Relaxed structures: I4/mmm In(101) on C2/m CuAl(001)

13 cells of In(101) on 5 of CuAl(001), with [17-1] along [1-50]; the film is strained by −0.2% and −2.0% in the plane and +2.0% along its normal. The learned potential PET-MAD placed the film on the substrate, for up to three pairs of terminations. DFT then relaxed up to 6 Å on each side of the interface, with the rest of the substrate held and the rest of the film rigid, and the same atoms of each slab alone.

The interface (Al75Cu75In65), relaxed in r2SCAN+rVV10:
215
Lattice="-10.1554 -5.966 0 10.1554 -5.966 0 0 0 43.2" pbc="T T F"
Cu -0.007 -11.642 7.535
Al -2.038 -10.246 7.529
Al 2.024 -10.246 7.529
Cu -6.101 -5.676 7.535
Cu -2.038 -5.676 7.535
Cu 2.024 -5.676 7.535
Cu 6.086 -5.676 7.535
Al -4.069 -4.28 7.529
Al -0.007 -4.28 7.529
Al 4.056 -4.28 7.529
Al -8.13 -7.05 7.675
Al -4.068 -7.05 7.675
Al -0.006 -7.05 7.675
Al 4.056 -7.05 7.675
Al 8.119 -7.05 7.675
Cu -4.067 -9.438 8.68
Cu -0.005 -9.438 8.68
Cu 4.058 -9.438 8.68
Cu -6.098 -7.894 8.726
Cu -2.036 -7.894 8.726
Cu 2.026 -7.894 8.726
Cu 6.088 -7.894 8.726
Cu -2.036 -3.472 8.68
Cu 2.026 -3.472 8.68
Cu -0.005 -1.928 8.726
Al 0 -11.746 10.022
Al -6.093 -5.78 10.022
Al -2.031 -5.78 10.022
Al 2.031 -5.78 10.022
Al 6.093 -5.78 10.022
Al -2.032 -9.724 10.267
Al 2.03 -9.724 10.267
Al -4.064 -3.759 10.267
Al -0.001 -3.759 10.267
Al 4.061 -3.759 10.267
Al -4.066 -7.752 10.513
Al -0.004 -7.752 10.513
Al 4.058 -7.752 10.513
Al -2.035 -1.786 10.513
Al 2.027 -1.786 10.513
Cu -8.126 -5.642 11.728
Cu -4.064 -5.642 11.728
Cu -0.002 -5.642 11.728
Cu 4.061 -5.642 11.728
Cu 8.123 -5.642 11.728
Cu -0.001 -9.999 11.761
Cu -6.095 -4.033 11.761
Cu -2.033 -4.033 11.761
Cu 2.03 -4.033 11.761
Cu 6.092 -4.033 11.761
Cu -4.062 -7.804 13.043
Cu 0 -7.804 13.043
Cu 4.062 -7.804 13.043
Al -6.093 -6.36 13.017
Al -2.031 -6.36 13.017
Al 2.031 -6.361 13.017
Al 6.093 -6.361 13.017
Cu -2.031 -1.838 13.043
Cu 2.031 -1.838 13.043
Al 0 -0.394 13.017
Al -2.031 -9.248 13.068
Al 2.031 -9.248 13.068
Al -4.062 -3.282 13.068
Al 0 -3.282 13.068
Al 4.062 -3.282 13.068
Cu -8.124 -5.617 14.321
Cu -4.062 -5.617 14.321
Cu 0 -5.617 14.321
Cu 4.062 -5.617 14.321
Cu 8.124 -5.617 14.321
Cu 0 -9.945 14.388
Cu -6.093 -3.979 14.388
Cu -2.031 -3.979 14.388
Cu 2.031 -3.979 14.388
Cu 6.093 -3.979 14.388
Al -4.062 -7.863 15.632
Al 0 -7.863 15.632
Al 4.062 -7.863 15.632
Al -2.031 -1.897 15.632
Al 2.031 -1.897 15.632
Al 0 -11.819 15.848
Al -6.093 -5.853 15.848
Al -2.031 -5.853 15.848
Al 2.031 -5.853 15.848
Al 6.093 -5.853 15.848
Al -2.031 -9.809 16.063
Al 2.031 -9.809 16.063
Al -4.062 -3.843 16.063
Al 0 -3.843 16.063
Al 4.062 -3.844 16.063
Cu -6.093 -7.728 17.307
Cu -2.031 -7.728 17.307
Cu 2.031 -7.728 17.307
Cu 6.093 -7.728 17.307
Cu 0 -1.762 17.307
Cu -8.124 -6.09 17.375
Cu -4.062 -6.09 17.375
Cu 0 -6.09 17.375
Cu 4.062 -6.09 17.375
Cu 8.124 -6.09 17.375
Al -4.063 -8.431 18.617
Al 0.001 -8.429 18.644
Al 4.063 -8.432 18.622
Cu 4.062 -3.907 18.648
Al -2.032 -2.469 18.63
Al 2.031 -2.469 18.632
Al 0 -11.311 18.671
Cu -2.028 -9.869 18.655
Cu 2.029 -9.872 18.652
Al -6.1 -5.345 18.668
Al -2.033 -5.343 18.665
Al 2.032 -5.347 18.667
Al 6.099 -5.341 18.667
Cu -4.065 -3.906 18.654
Cu 0.001 -3.9 18.661
Cu -6.098 -7.713 19.929
Cu -2.037 -7.709 19.935
Cu 2.038 -7.717 19.942
Cu 6.098 -7.705 19.924
Cu -0.001 -6.064 19.944
Cu -0.002 -1.739 19.931
Cu -8.127 -6.069 19.978
Cu -4.078 -6.058 19.973
Cu 4.078 -6.062 19.97
Cu 8.125 -6.063 19.98
Al -2.008 -9.96 21.278
Al 2.008 -9.967 21.266
Al -4.081 -3.99 21.279
Al 0 -4.024 21.293
Al 4.062 -4 21.265
Al -4.085 -7.9 21.479
Al 4.1 -7.895 21.493
Al -2.026 -1.912 21.523
Al 2.022 -1.91 21.534
Al -0.001 -11.875 21.623
Al -0.004 -7.808 21.558
Al -6.106 -5.908 21.622
Al -2.052 -5.895 21.58
Al 2.047 -5.895 21.577
Al 6.108 -5.901 21.623
Cu -2.055 -8.084 22.84
Cu 2.056 -8.09 22.819
Cu -2.059 -3.875 22.84
Cu -0.004 -9.782 22.884
Cu -6.109 -8.163 22.924
Cu -6.153 -3.853 22.916
Cu 2.04 -3.876 22.856
Cu 6.135 -3.84 22.912
Cu 0.001 -2.216 22.921
Cu 6.123 -8.136 22.96
In 1.411 -6.023 24.438
In -6.755 -6.105 24.499
In -1.483 -5.963 24.467
In 6.715 -5.975 24.507
In -0.001 -0.057 24.512
In -4.149 -4.422 24.606
In 4.102 -4.402 24.6
In -4.109 -7.617 24.66
In 4.097 -7.577 24.651
In 1.805 -9.624 24.882
In -1.699 -9.513 24.99
In -1.744 -2.476 24.998
In 1.612 -2.628 25.117
In -7.209 -6.986 27.532
In 1.398 -6.485 27.45
In -1.878 -5.699 27.481
In 6.86 -5.104 27.534
In -4.916 -4.661 27.517
In -4.128 -7.967 27.621
In 4.478 -7.438 27.599
In 3.73 -4.227 27.58
In -0.15 -0.111 27.599
In 2.179 -9.712 27.735
In -0.9 -8.731 27.701
In 0.385 -3.472 27.68
In -2.654 -2.328 27.743
In 0.256 -10.146 30.321
In -2.868 -9.229 30.321
In -5.993 -8.311 30.321
In 2.6 -7.852 30.321
In -0.525 -6.934 30.321
In 8.068 -6.475 30.321
In -3.65 -6.016 30.321
In 4.944 -5.557 30.321
In -6.774 -5.098 30.321
In 1.819 -4.639 30.321
In -1.306 -3.722 30.321
In -4.431 -2.804 30.321
In 1.038 -1.427 30.321
In -1.581 -10.581 33.016
In 3.887 -9.204 33.016
In 0.762 -8.286 33.016
In -2.363 -7.368 33.016
In 6.231 -6.91 33.016
In -5.487 -6.451 33.016
In 3.106 -5.992 33.016
In -8.612 -5.533 33.016
In -0.019 -5.074 33.016
In -3.144 -4.156 33.016
In 5.449 -3.697 33.016
In 2.325 -2.779 33.016
In -0.8 -1.861 33.016
In 2.047 -9.656 35.754
In -1.078 -8.738 35.754
In -4.202 -7.82 35.754
In 4.391 -7.361 35.754
In -7.327 -6.902 35.754
In 1.266 -6.443 35.754
In 9.859 -5.984 35.754
In -1.859 -5.525 35.754
In 6.734 -5.067 35.754
In -4.984 -4.608 35.754
In 3.61 -4.149 35.754
In 0.485 -3.231 35.754
In -2.64 -2.313 35.754

The strained slab of I4/mmm In(101) alone (In65), relaxed in r2SCAN+rVV10:
65
Lattice="-10.1554 -5.966 0 10.1554 -5.966 0 0 0 24" pbc="T T F"
In -1.586 -10.716 6.567
In 3.882 -9.336 6.567
In 0.759 -8.421 6.565
In -2.366 -7.504 6.564
In 6.226 -7.043 6.564
In -5.493 -6.583 6.568
In 3.101 -6.123 6.564
In -8.618 -5.667 6.567
In -0.025 -5.209 6.566
In -3.15 -4.292 6.566
In 5.445 -3.829 6.564
In 2.319 -2.912 6.561
In -0.806 -1.998 6.568
In 2.117 -9.751 9.304
In -1.007 -8.833 9.304
In -4.132 -7.914 9.304
In 4.46 -7.454 9.304
In -7.258 -6.998 9.305
In 1.337 -6.539 9.304
In 9.928 -6.08 9.305
In -1.789 -5.621 9.305
In 6.803 -5.16 9.304
In -4.915 -4.702 9.305
In 3.677 -4.24 9.302
In 0.553 -3.326 9.303
In -2.573 -2.407 9.305
In 0.201 -10.241 11.99
In -2.924 -9.323 11.99
In 2.545 -7.947 11.99
In -0.58 -7.029 11.99
In 8.013 -6.57 11.99
In -3.705 -6.111 11.99
In 4.888 -5.652 11.99
In -6.83 -5.193 11.99
In 1.764 -4.734 11.99
In -1.361 -3.816 11.99
In -4.486 -2.899 11.99
In 4.107 -2.44 11.99
In 0.982 -1.522 11.99
In -1.637 -10.676 14.685
In 3.832 -9.299 14.685
In 0.707 -8.381 14.685
In -2.418 -7.463 14.685
In 6.175 -7.005 14.685
In -5.543 -6.546 14.685
In 3.05 -6.087 14.685
In -8.667 -5.628 14.685
In -0.074 -5.169 14.685
In -3.199 -4.251 14.685
In 5.394 -3.792 14.685
In 2.269 -2.874 14.685
In -0.855 -1.956 14.685
In 1.992 -9.751 17.424
In -1.133 -8.833 17.424
In -4.258 -7.915 17.424
In 4.335 -7.456 17.424
In -7.382 -6.997 17.424
In 1.211 -6.538 17.424
In 9.804 -6.079 17.424
In -1.914 -5.62 17.424
In 6.679 -5.162 17.424
In -5.039 -4.703 17.424
In 3.554 -4.244 17.424
In 0.43 -3.326 17.424
In -2.695 -2.408 17.424

The interface (Al75Cu75In65), relaxed in r2SCAN+rVV10:
215
Lattice="-10.1554 -5.966 0 10.1554 -5.966 0 0 0 43.2" pbc="T T F"
Al -0.003 -11.887 7.551
Al -2.037 -9.642 7.56
Al 2.025 -9.642 7.56
Al -6.096 -5.921 7.551
Al -2.034 -5.921 7.551
Al 2.028 -5.921 7.551
Al 6.091 -5.921 7.551
Al -4.068 -3.676 7.56
Al -0.006 -3.676 7.56
Al 4.056 -3.676 7.56
Al -4.069 -7.795 7.916
Al -0.007 -7.795 7.916
Al 4.056 -7.795 7.916
Al -2.038 -1.829 7.916
Al 2.025 -1.829 7.916
Cu -8.126 -5.612 9.115
Cu -4.064 -5.612 9.115
Cu -0.002 -5.612 9.115
Cu 4.061 -5.612 9.115
Cu 8.123 -5.612 9.115
Cu -0.003 -9.969 9.152
Cu -6.096 -4.003 9.152
Cu -2.034 -4.003 9.152
Cu 2.028 -4.003 9.152
Cu 6.09 -4.003 9.152
Al -6.095 -6.348 10.426
Al -2.033 -6.348 10.426
Al 2.03 -6.348 10.426
Al 6.092 -6.348 10.426
Al -0.002 -0.382 10.426
Al -2.033 -9.224 10.461
Al 2.029 -9.224 10.461
Cu -4.066 -7.782 10.492
Cu -0.004 -7.782 10.492
Cu 4.058 -7.782 10.492
Al -4.064 -3.258 10.461
Al -0.002 -3.258 10.461
Al 4.06 -3.258 10.461
Cu -2.035 -1.816 10.492
Cu 2.027 -1.816 10.492
Cu -0.002 -9.953 11.775
Cu -8.126 -5.6 11.751
Cu -4.064 -5.6 11.751
Cu -0.002 -5.6 11.751
Cu 4.06 -5.6 11.751
Cu 8.123 -5.6 11.751
Cu -6.095 -3.987 11.775
Cu -2.033 -3.987 11.775
Cu 2.029 -3.987 11.775
Cu 6.091 -3.987 11.775
Al -4.062 -7.863 13.022
Al 0 -7.863 13.022
Al 4.062 -7.863 13.022
Al -2.031 -1.897 13.022
Al 2.031 -1.897 13.022
Al 0 -11.819 13.238
Al -6.093 -5.853 13.238
Al -2.031 -5.853 13.238
Al 2.031 -5.853 13.238
Al 6.093 -5.853 13.238
Al -2.031 -9.809 13.453
Al 2.031 -9.809 13.453
Al -4.062 -3.843 13.453
Al 0 -3.843 13.453
Al 4.062 -3.844 13.453
Cu -6.093 -7.728 14.697
Cu -2.031 -7.728 14.697
Cu 2.031 -7.728 14.697
Cu 6.093 -7.728 14.697
Cu 0 -1.762 14.697
Cu -8.124 -6.09 14.765
Cu -4.062 -6.09 14.765
Cu 0 -6.09 14.765
Cu 4.062 -6.09 14.765
Cu 8.124 -6.09 14.765
Cu -2.031 -9.868 16.043
Cu 2.031 -9.868 16.043
Al -4.062 -8.424 16.017
Al 0 -8.424 16.017
Al 4.062 -8.424 16.017
Cu -4.062 -3.902 16.043
Cu 0 -3.902 16.043
Cu 4.062 -3.902 16.043
Al -2.031 -2.458 16.017
Al 2.031 -2.458 16.017
Al 0 -11.312 16.069
Al -6.093 -5.346 16.069
Al -2.031 -5.346 16.069
Al 2.031 -5.346 16.069
Al 6.093 -5.346 16.069
Cu -6.093 -7.68 17.321
Cu -2.031 -7.68 17.321
Cu 2.031 -7.68 17.321
Cu 6.093 -7.68 17.321
Cu 0 -1.714 17.321
Cu -8.124 -6.043 17.388
Cu -4.062 -6.043 17.388
Cu 0 -6.043 17.388
Cu 4.062 -6.043 17.388
Cu 8.124 -6.043 17.388
Al -2.035 -9.932 18.636
Al 2.034 -9.933 18.625
Al -4.062 -3.972 18.635
Al -0.003 -3.975 18.633
Al 4.06 -3.964 18.63
Al -4.062 -7.917 18.848
Al 4.058 -7.933 18.825
Al -2.033 -1.952 18.845
Al 2.041 -1.968 18.829
Al -0.005 -7.914 18.85
Al 0 -11.872 19.043
Al 6.088 -5.907 19.045
Al -6.092 -5.917 19.073
Al -2.033 -5.911 19.068
Al 2.029 -5.914 19.07
Cu -0.011 -9.802 20.297
Cu 6.094 -8.147 20.334
Cu -6.075 -3.823 20.314
Cu -2.034 -3.828 20.319
Cu 2.012 -3.824 20.322
Cu 6.094 -3.837 20.291
Cu 0 -2.18 20.319
Cu -6.078 -8.171 20.379
Cu -2.034 -8.159 20.369
Cu 2.015 -8.169 20.355
Al 2.045 -10.526 21.586
Al 4.043 -7.395 21.623
Cu -6.068 -5.982 21.636
Cu -2.034 -5.986 21.635
Cu 2 -5.992 21.634
Cu 6.088 -5.984 21.61
Al 4.036 -4.562 21.601
Al 2.052 -1.426 21.629
Cu -0.002 -0.022 21.604
Al -2.035 -10.52 21.676
Al -4.051 -7.414 21.714
Al -0.017 -7.423 21.718
Al -4.05 -4.536 21.689
Al -0.016 -4.542 21.671
Al -2.036 -1.437 21.696
Cu 0.032 -9.75 22.831
Cu 6.047 -3.776 22.808
Cu 0.035 -2.217 22.835
Cu -2.035 -8.3 22.928
Cu 2.035 -8.238 22.921
Cu 6.054 -8.181 22.864
Cu -6.103 -3.735 22.881
Cu -2.031 -3.679 22.887
Cu 2.023 -3.748 22.901
Cu -6.098 -8.211 22.96
In -2.058 -6.005 24.339
In 9.572 -6.007 24.341
In 1.44 -6.066 24.367
In 6.637 -5.953 24.358
In -5.505 -5.936 24.371
In 2.063 -10.337 24.678
In 4.022 -7.629 24.714
In 3.993 -4.383 24.697
In 2.064 -1.63 24.719
In -0.239 -3.688 24.926
In -3.803 -8.379 24.991
In -0.392 -8.5 25.09
In -3.681 -3.542 25.052
In 6.284 -5.568 27.418
In -0.646 -0.41 27.402
In 0.914 -6.872 27.5
In -5.317 -5.017 27.495
In 1.696 -10.095 27.642
In -7.699 -7.326 27.635
In -2.171 -5.982 27.565
In 3.218 -4.566 27.582
In -1.604 -9.31 27.689
In -4.658 -8.192 27.747
In 3.998 -7.86 27.659
In -2.92 -2.641 27.739
In 0.159 -3.624 27.77
In -0.224 -10.504 30.341
In -3.349 -9.586 30.341
In 2.119 -8.209 30.341
In -1.005 -7.291 30.341
In 7.588 -6.832 30.341
In -4.13 -6.373 30.341
In 4.463 -5.914 30.341
In -7.255 -5.455 30.341
In 1.338 -4.997 30.341
In -1.787 -4.079 30.341
In -4.911 -3.161 30.341
In 3.682 -2.702 30.341
In 0.557 -1.784 30.341
In 3.406 -9.561 33.035
In 0.282 -8.643 33.035
In -2.843 -7.726 33.035
In 5.75 -7.267 33.035
In -5.968 -6.808 33.035
In 2.625 -6.349 33.035
In -9.093 -5.89 33.035
In -0.5 -5.431 33.035
In 8.094 -4.972 33.035
In -3.624 -4.513 33.035
In 4.969 -4.054 33.035
In 1.844 -3.136 33.035
In -1.281 -2.218 33.035
In 1.567 -10.013 35.774
In -1.558 -9.095 35.774
In -4.683 -8.177 35.774
In 3.91 -7.718 35.774
In -7.808 -7.259 35.774
In 0.785 -6.8 35.774
In 9.379 -6.341 35.774
In -2.339 -5.883 35.774
In 6.254 -5.424 35.774
In -5.464 -4.965 35.774
In 3.129 -4.506 35.774
In 0.004 -3.588 35.774
In -3.121 -2.67 35.774

The interface (Al75Cu75In65), relaxed in r2SCAN+rVV10:
215
Lattice="-10.1554 -5.966 0 10.1554 -5.966 0 0 0 43.2" pbc="T T F"
Cu -4.063 -9.511 7.374
Cu -0.001 -9.511 7.374
Cu 4.061 -9.511 7.374
Cu -6.097 -7.9 7.422
Cu -2.035 -7.9 7.422
Cu 2.027 -7.901 7.422
Cu 6.089 -7.901 7.422
Cu -2.032 -3.545 7.374
Cu 2.03 -3.545 7.374
Cu -0.004 -1.934 7.422
Al -0.003 -11.751 8.5
Al -6.096 -5.785 8.5
Al -2.034 -5.785 8.5
Al 2.028 -5.785 8.5
Al 6.09 -5.785 8.5
Al -2.033 -9.921 8.572
Al 2.029 -9.921 8.572
Al -4.064 -3.955 8.572
Al -0.002 -3.955 8.572
Al 4.06 -3.955 8.572
Al -4.068 -7.672 8.91
Al -0.006 -7.672 8.91
Al 4.056 -7.672 8.91
Al -2.037 -1.706 8.91
Al 2.025 -1.706 8.91
Cu -0.002 -9.973 10.238
Cu -8.126 -5.62 10.24
Cu -4.064 -5.62 10.24
Cu -0.002 -5.62 10.24
Cu 4.061 -5.62 10.24
Cu 8.123 -5.62 10.24
Cu -6.096 -4.007 10.238
Cu -2.034 -4.007 10.238
Cu 2.029 -4.007 10.238
Cu 6.091 -4.007 10.238
Al -2.032 -9.228 11.514
Al 2.03 -9.228 11.514
Cu -4.065 -7.801 11.503
Cu -0.003 -7.801 11.503
Cu 4.059 -7.801 11.503
Al -6.094 -6.374 11.461
Al -2.032 -6.374 11.461
Al 2.031 -6.374 11.461
Al 6.093 -6.374 11.461
Al -4.063 -3.262 11.514
Al -0.001 -3.262 11.514
Al 4.061 -3.262 11.514
Cu -2.034 -1.835 11.503
Cu 2.028 -1.835 11.503
Al 0 -0.408 11.461
Cu 0 -9.945 12.835
Cu -8.124 -5.617 12.768
Cu -4.062 -5.617 12.768
Cu 0 -5.617 12.768
Cu 4.062 -5.617 12.768
Cu 8.124 -5.617 12.768
Cu -6.093 -3.979 12.835
Cu -2.031 -3.979 12.835
Cu 2.031 -3.979 12.835
Cu 6.093 -3.979 12.835
Al -4.062 -7.863 14.079
Al 0 -7.863 14.079
Al 4.062 -7.863 14.079
Al -2.031 -1.897 14.079
Al 2.031 -1.897 14.079
Al 0 -11.819 14.295
Al -6.093 -5.853 14.295
Al -2.031 -5.853 14.295
Al 2.031 -5.853 14.295
Al 6.093 -5.853 14.295
Al -2.031 -9.809 14.51
Al 2.031 -9.809 14.51
Al -4.062 -3.843 14.51
Al 0 -3.843 14.51
Al 4.062 -3.844 14.51
Cu -6.093 -7.728 15.754
Cu -2.031 -7.728 15.754
Cu 2.031 -7.728 15.754
Cu 6.093 -7.728 15.754
Cu -8.124 -6.09 15.822
Cu -4.062 -6.09 15.822
Cu 0 -6.09 15.822
Cu 4.062 -6.09 15.822
Cu 8.124 -6.09 15.822
Cu 0 -1.762 15.754
Al 0 -11.312 17.126
Cu -2.031 -9.868 17.1
Cu 2.031 -9.868 17.1
Al -4.062 -8.424 17.074
Al 0 -8.424 17.074
Al 4.062 -8.424 17.074
Al -6.093 -5.346 17.126
Al -2.031 -5.346 17.126
Al 2.031 -5.346 17.126
Al 6.093 -5.346 17.126
Cu -4.062 -3.902 17.1
Cu 0 -3.902 17.1
Cu 4.062 -3.902 17.1
Al -2.031 -2.458 17.074
Al 2.031 -2.458 17.074
Cu -6.094 -7.677 18.392
Cu -2.032 -7.677 18.401
Cu 2.03 -7.664 18.378
Cu 6.091 -7.678 18.399
Cu -8.124 -6.052 18.445
Cu -4.063 -6.058 18.445
Cu -0.001 -6.052 18.449
Cu 4.061 -6.051 18.446
Cu 8.123 -6.053 18.445
Cu -0.001 -1.707 18.387
Al -2.013 -9.94 19.664
Al 2.024 -9.923 19.654
Al -4.068 -3.972 19.651
Al 0.015 -3.968 19.66
Al 4.044 -3.967 19.657
Al -4.071 -7.947 19.892
Al 0.013 -7.936 19.891
Al 4.046 -7.936 19.888
Al -2.025 -1.982 19.88
Al 2.031 -1.969 19.889
Al -6.1 -5.917 20.14
Al -2.029 -5.908 20.144
Al 6.092 -5.899 20.13
Al 0.004 -11.894 20.153
Al 2.029 -5.938 20.177
Cu 0.002 -9.804 21.357
Cu -6.1 -8.203 21.44
Cu -2.031 -8.172 21.387
Cu 6.096 -8.185 21.384
Cu -6.094 -3.819 21.376
Cu -2.025 -3.82 21.408
Cu 2.028 -3.832 21.364
Cu 6.111 -3.812 21.427
Cu -0.001 -2.21 21.418
Cu 2.022 -8.198 21.481
Al 2.029 -10.542 22.539
Al -4.069 -4.615 22.525
Al 4.044 -4.595 22.542
Al -1.979 -10.467 22.641
Al 0.021 -4.512 22.588
Al -0.045 -7.551 22.706
Al -4.049 -7.482 22.687
Al 4.087 -7.439 22.652
Cu -6.098 -6.016 22.683
Cu -2.013 -6.006 22.702
Cu 6.112 -6 22.658
Al -2.039 -1.506 22.657
Al 2.012 -1.526 22.691
Cu 0 -0.044 22.726
Cu 2.01 -6.014 22.768
In 2.197 -8.199 24.733
In 6.146 -4.01 24.721
In -2.258 -3.687 24.683
In -6.195 -7.713 24.893
In 5.686 -7.331 25.034
In -5.599 -4.377 24.955
In 0.717 -2.655 25.02
In -0.884 -9.066 25.098
In 0.08 -5.844 25.127
In -3.01 -6.703 25.22
In 8.658 -6.204 25.165
In -8.644 -5.4 25.17
In 3.095 -4.919 25.188
In 3.206 -9.475 27.739
In 7.031 -5.28 27.739
In 4.792 -3.019 27.721
In 0.059 -10.406 27.84
In 0.915 -7.233 27.801
In -7.69 -6.756 27.798
In 4.027 -6.313 27.768
In -4.64 -5.765 27.75
In -1.522 -4.85 27.758
In 1.65 -4.001 27.834
In -3.764 -2.581 27.766
In -0.667 -1.705 27.803
In -2.232 -8.099 27.854
In -2 -10.149 30.575
In 1.125 -9.231 30.575
In 4.249 -8.313 30.575
In -4.344 -7.854 30.575
In 7.374 -7.396 30.575
In -1.219 -6.937 30.575
In 1.906 -6.019 30.575
In -6.687 -5.56 30.575
In 5.03 -5.101 30.575
In -3.563 -4.642 30.575
In -0.438 -3.724 30.575
In 2.687 -2.806 30.575
In 0.343 -0.512 30.575
In -0.713 -8.797 33.27
In 2.412 -7.879 33.27
In -6.182 -7.42 33.27
In 5.536 -6.961 33.27
In -3.057 -6.502 33.27
In 8.661 -6.043 33.27
In 0.068 -5.584 33.27
In -8.525 -5.125 33.27
In 3.193 -4.667 33.27
In -5.4 -4.208 33.27
In 6.317 -3.749 33.27
In -2.276 -3.29 33.27
In 0.849 -2.372 33.27
In -0.209 -10.64 36.008
In 2.915 -9.722 36.008
In -2.553 -8.345 36.008
In 0.572 -7.427 36.008
In -8.021 -6.968 36.008
In 3.696 -6.509 36.008
In -4.897 -6.051 36.008
In 6.821 -5.592 36.008
In -1.772 -5.133 36.008
In 1.353 -4.215 36.008
In 4.478 -3.297 36.008
In -4.115 -2.838 36.008
In -0.991 -1.92 36.008
